Relaxed structures: P21/m TiS3(001) on I-42d CuGaTe2(110)

6 cells of TiS3(001) on 2 of CuGaTe2(110), with [1-20] along [1-10]; the film is strained by +1.8% and −1.9% in the plane and +0.0% along its normal. The learned potential PET-MAD placed the film on the substrate, for up to three pairs of terminations. DFT then relaxed up to 6 Å on each side of the interface, with the rest of the substrate held and the rest of the film rigid, and the same atoms of each slab alone.

The interface (22 Cu, 22 Ga, 108 S, 44 Te and 36 Ti atoms), relaxed in r2SCAN+rVV10:
232
Lattice="4.9109 6.925 0 -9.7651 6.925 0 0 0 61.44" pbc="T T F"
Te -5.002 6.11 6.671
Te 2.336 6.11 6.671
Te -0.088 2.702 6.954
Te -2.515 9.627 6.954
Cu -5.235 3.822 7.646
Cu 2.103 3.822 7.646
Ga -2.907 7.133 7.616
Ga 4.431 7.133 7.616
Cu -5.907 6.836 8.966
Cu 1.431 6.836 8.966
Te -6.102 9.444 9.118
Te 1.236 9.444 9.118
Ga -1.241 3.525 9.152
Te -8.438 6.148 9.21
Te -1.1 6.148 9.21
Ga -3.668 10.45 9.152
Te -4.848 6.083 11.201
Te 2.49 6.083 11.201
Cu 0 0.014 11.261
Te -0.034 2.576 11.316
Cu -2.427 6.939 11.261
Te -2.461 9.501 11.316
Ga -7.308 10.366 11.265
Ga 0.03 10.366 11.265
Te -1.235 6.019 13.34
Te -3.662 12.944 13.34
Te -3.634 2.637 13.438
Cu -1.214 3.462 13.389
Ga -6.096 6.925 13.389
Ga 1.242 6.925 13.389
Te -6.061 9.562 13.438
Cu -3.641 10.387 13.389
Ga 0 0 15.511
Te 0.035 2.637 15.462
Cu -4.883 3.463 15.511
Cu 2.455 3.463 15.511
Ga -2.427 6.925 15.511
Te -2.392 9.562 15.462
Te -4.904 6.019 15.56
Te 2.434 6.02 15.56
Ga -1.214 3.462 17.634
Cu -6.096 6.925 17.634
Cu 1.242 6.925 17.634
Te -6.117 9.482 17.585
Te 1.221 9.482 17.585
Ga -3.641 10.387 17.634
Te -8.516 6.099 17.682
Te -1.178 6.099 17.682
Te -4.847 6.099 19.707
Te 2.491 6.099 19.707
Cu 0 0 19.756
Te -0.021 2.557 19.805
Ga -4.883 3.463 19.756
Ga 2.455 3.463 19.756
Cu -2.427 6.925 19.756
Te -2.448 9.482 19.805
Te -1.235 6.019 21.829
Te -3.662 12.944 21.829
Te -3.634 2.637 21.927
Cu -1.214 3.462 21.878
Ga -6.096 6.925 21.878
Ga 1.242 6.925 21.878
Te -6.061 9.562 21.927
Cu -3.641 10.387 21.878
Te -2.401 9.555 23.941
Ga -0.005 0.007 24
Te -0.031 2.641 23.975
Cu 2.4 3.435 23.988
Ga -2.409 6.92 24.022
Cu 0.025 10.361 24.021
Te -4.886 5.993 24.057
Te 2.428 5.997 24.054
Te -6.123 9.356 25.992
Te -8.449 6.094 26.111
Te 1.125 9.405 26.122
Ga -3.695 10.388 26.103
Ga -1.333 3.429 26.173
Te -1.16 6.078 26.19
Cu 1.316 6.84 26.223
Cu -5.959 6.774 26.259
Ga 2.172 3.779 27.635
Cu -0.314 0.229 27.67
Cu -2.878 7.085 27.715
Te -0.065 2.641 28.349
Te -2.702 9.527 28.316
Ga -0.191 10.363 28.257
Te 2.454 6.152 28.412
Te -4.986 6.009 28.468
S 0.607 8.879 29.858
S 1.795 3.859 31.591
S 4.397 6.85 31.63
S -3.025 7.259 31.638
S -6.979 7.893 31.555
S -4.693 11.858 31.604
S -1.461 2.61 31.739
S -2.134 4.519 31.656
S 1.104 5.775 31.708
S -6.311 5.971 31.721
S -3.772 9.146 31.715
S -0.111 9.489 31.696
Ti -0.117 4.184 33.136
Ti 3.109 5.326 33.121
Ti -8.306 6.448 33.115
Ti -5.082 7.571 33.129
Ti -3.251 3.066 33.306
Ti -1.942 8.714 33.261
S -0.961 6.492 34.045
S -5.859 9.923 34.05
S -2.572 11.065 34.044
S 0.668 1.853 34.051
S -4.227 5.297 34.055
S 2.286 7.639 34.053
S 1.493 4.749 34.907
S -6.685 7.033 34.905
S -0.155 9.36 34.887
S -5.022 12.811 34.896
S -1.688 3.626 34.985
S -3.482 8.158 34.963
Ti -0.977 1.276 35.831
Ti -5.859 4.739 35.831
Ti -2.595 5.893 35.831
Ti 0.669 7.047 35.831
Ti -7.477 9.355 35.831
Ti -4.213 10.51 35.831
S 0.284 2.793 37.327
S -3.861 4.366 37.312
S -0.597 5.52 37.312
S -4.598 6.256 37.327
S 2.668 6.674 37.312
S -1.334 7.41 37.327
S -8.744 7.829 37.312
S 1.931 8.564 37.327
S -5.479 8.983 37.312
S -2.215 10.137 37.312
S -6.216 10.872 37.327
S -2.952 12.026 37.327
S -0.896 0.977 40.404
S -1.798 3.697 40.377
S -5.779 4.439 40.404
S 1.467 4.851 40.377
S -2.514 5.594 40.404
S 0.75 6.748 40.404
S -6.681 7.159 40.377
S -3.416 8.313 40.377
S -7.397 9.056 40.404
S -0.151 9.468 40.377
S -4.133 10.21 40.404
S -5.034 12.93 40.377
Ti -3.787 4.061 41.879
Ti -0.522 5.215 41.879
Ti 2.742 6.369 41.879
Ti -8.669 7.523 41.879
Ti -5.405 8.677 41.879
Ti -2.14 9.832 41.879
S 0.285 2.908 42.803
S -4.597 6.37 42.803
S -1.333 7.525 42.803
S 1.932 8.679 42.803
S -6.215 10.987 42.803
S -2.951 12.141 42.803
S -2.154 4.639 43.642
S 1.11 5.793 43.642
S 4.375 6.947 43.642
S -7.037 8.101 43.642
S -3.772 9.255 43.642
S -0.508 10.409 43.642
Ti -1.346 2.329 44.567
Ti 1.919 3.483 44.567
Ti -6.228 5.791 44.567
Ti -2.964 6.945 44.567
Ti 0.301 8.099 44.567
Ti -4.582 11.562 44.567
S 0.652 1.956 46.048
S -4.23 5.418 46.048
S -0.966 6.572 46.048
S 2.299 7.726 46.048
S -5.848 10.035 46.048
S -2.584 11.189 46.048
S -3.349 2.691 46.063
S -0.085 3.845 46.063
S 3.18 5 46.063
S -8.232 6.154 46.063
S -4.967 7.308 46.063
S -1.703 8.462 46.063
S -1.265 2.029 49.14
S 1.999 3.183 49.14
S -2.167 4.749 49.113
S -6.148 5.492 49.14
S 1.098 5.903 49.113
S -2.883 6.646 49.14
S 4.362 7.057 49.113
S 0.381 7.8 49.14
S -7.049 8.212 49.113
S -3.785 9.366 49.113
S -0.52 10.52 49.113
S -4.501 11.262 49.14
Ti 0.727 1.65 50.615
Ti -4.155 5.113 50.615
Ti -0.891 6.267 50.615
Ti 2.373 7.421 50.615
Ti -5.774 9.73 50.615
Ti -2.509 10.884 50.615
S -3.345 2.804 51.535
S -0.081 3.958 51.535
S 3.184 5.113 51.535
S -8.228 6.267 51.535
S -4.963 7.421 51.535
S -1.699 8.575 51.535
S -0.903 1.073 52.361
S -5.786 4.535 52.361
S -2.521 5.689 52.361
S 0.743 6.843 52.361
S -7.404 9.152 52.361
S -4.139 10.306 52.361
Ti -1.714 3.381 53.288
Ti 1.551 4.535 53.288
Ti -6.596 6.843 53.288
Ti -3.332 7.997 53.288
Ti -0.067 9.152 53.288
Ti -4.95 12.614 53.288
S 0.267 3.009 54.775
S -3.695 3.759 54.765
S -0.431 4.913 54.765
S 2.834 6.067 54.765
S -4.615 6.471 54.775
S -8.578 7.221 54.765
S -1.351 7.625 54.775
S -5.313 8.376 54.765
S 1.914 8.78 54.775
S -2.049 9.53 54.765
S -6.233 11.088 54.775
S -2.969 12.242 54.775

The strained slab of P21/m TiS3(001) alone (108 S and 36 Ti atoms), relaxed in r2SCAN+rVV10:
144
Lattice="4.9109 6.925 0 -9.7651 6.925 0 0 0 38.4" pbc="T T F"
S -1.453 2.617 7.635
S 1.811 3.773 7.632
S -2.134 4.531 7.64
S 1.13 5.687 7.643
S -6.336 6.082 7.632
S 4.395 6.84 7.64
S -3.071 7.234 7.635
S -7.017 7.996 7.643
S 0.193 8.39 7.632
S -3.752 9.148 7.64
S -0.488 10.304 7.643
S -4.689 11.85 7.635
Ti -3.425 2.995 9.125
Ti -0.16 4.149 9.125
Ti 3.104 5.303 9.125
Ti -8.307 6.457 9.125
Ti -5.043 7.612 9.125
Ti -1.779 8.766 9.125
S 0.648 1.842 10.049
S -4.234 5.304 10.049
S -0.97 6.458 10.049
S 2.295 7.613 10.049
S -5.852 9.921 10.049
S -2.588 11.075 10.049
S -1.792 3.572 10.889
S 1.472 4.726 10.889
S -6.675 7.034 10.889
S -3.411 8.188 10.889
S -0.146 9.342 10.889
S -5.029 12.805 10.889
Ti -0.983 1.265 11.811
Ti -5.865 4.727 11.811
Ti -2.601 5.881 11.811
Ti 0.664 7.036 11.811
Ti -7.483 9.344 11.811
Ti -4.219 10.498 11.811
S 0.278 2.781 13.308
S -3.867 4.354 13.293
S -0.602 5.508 13.293
S -4.604 6.244 13.308
S 2.662 6.663 13.293
S -1.339 7.398 13.308
S -8.749 7.817 13.293
S 1.925 8.552 13.308
S -5.485 8.971 13.293
S -2.22 10.125 13.293
S -6.222 10.861 13.308
S -2.957 12.015 13.308
S -0.902 0.965 16.385
S -1.803 3.685 16.358
S -5.785 4.428 16.385
S 1.461 4.839 16.358
S -2.52 5.582 16.385
S 0.744 6.736 16.385
S -6.686 7.148 16.358
S -3.422 8.302 16.358
S -7.403 9.044 16.385
S -0.157 9.456 16.358
S -4.138 10.199 16.385
S -5.04 12.919 16.358
Ti -3.792 4.049 17.859
Ti -0.528 5.203 17.859
Ti 2.737 6.357 17.859
Ti -8.675 7.512 17.859
Ti -5.41 8.666 17.859
Ti -2.146 9.82 17.859
S 0.28 2.896 18.783
S -4.603 6.359 18.783
S -1.339 7.513 18.783
S 1.926 8.667 18.783
S -6.221 10.976 18.783
S -2.956 12.13 18.783
S -2.16 4.627 19.622
S 1.105 5.781 19.622
S 4.369 6.935 19.622
S -7.042 8.09 19.622
S -3.778 9.244 19.622
S -0.513 10.398 19.622
Ti -1.351 2.317 20.547
Ti 1.913 3.471 20.547
Ti -6.234 5.779 20.547
Ti -2.969 6.934 20.547
Ti 0.295 8.088 20.547
Ti -4.587 11.55 20.547
S 0.647 1.944 22.029
S -3.355 2.68 22.044
S -0.09 3.834 22.044
S 3.174 4.988 22.044
S -4.236 5.407 22.029
S -8.237 6.142 22.044
S -0.971 6.561 22.029
S -4.973 7.296 22.044
S 2.293 7.715 22.029
S -1.708 8.45 22.044
S -5.854 10.023 22.029
S -2.589 11.177 22.029
S -1.271 2.018 25.121
S 1.994 3.172 25.121
S -2.172 4.737 25.094
S -6.153 5.48 25.121
S 1.092 5.892 25.094
S -2.889 6.634 25.121
S 4.357 7.046 25.094
S 0.376 7.788 25.121
S -7.055 8.2 25.094
S -3.79 9.354 25.094
S -0.526 10.508 25.094
S -4.507 11.251 25.121
Ti 0.721 1.639 26.595
Ti -4.161 5.101 26.595
Ti -0.897 6.255 26.595
Ti 2.368 7.41 26.595
Ti -5.779 9.718 26.595
Ti -2.515 10.872 26.595
S -3.351 2.793 27.516
S -0.086 3.947 27.516
S 3.178 5.101 27.516
S -8.233 6.255 27.516
S -4.969 7.409 27.516
S -1.704 8.563 27.516
S -0.909 1.061 28.341
S -5.792 4.523 28.341
S -2.527 5.678 28.341
S 0.737 6.832 28.341
S -7.41 9.14 28.341
S -4.145 10.294 28.341
Ti -1.719 3.369 29.269
Ti 1.545 4.523 29.269
Ti -6.602 6.832 29.269
Ti -3.337 7.986 29.269
Ti -0.073 9.14 29.269
Ti -4.955 12.602 29.269
S -3.701 3.747 30.745
S -0.436 4.902 30.745
S 2.828 6.056 30.745
S -8.584 7.21 30.745
S -5.319 8.364 30.745
S -2.054 9.518 30.745
S 0.262 2.997 30.755
S -4.621 6.46 30.755
S -1.356 7.614 30.755
S 1.908 8.768 30.755
S -6.239 11.076 30.755
S -2.974 12.23 30.755
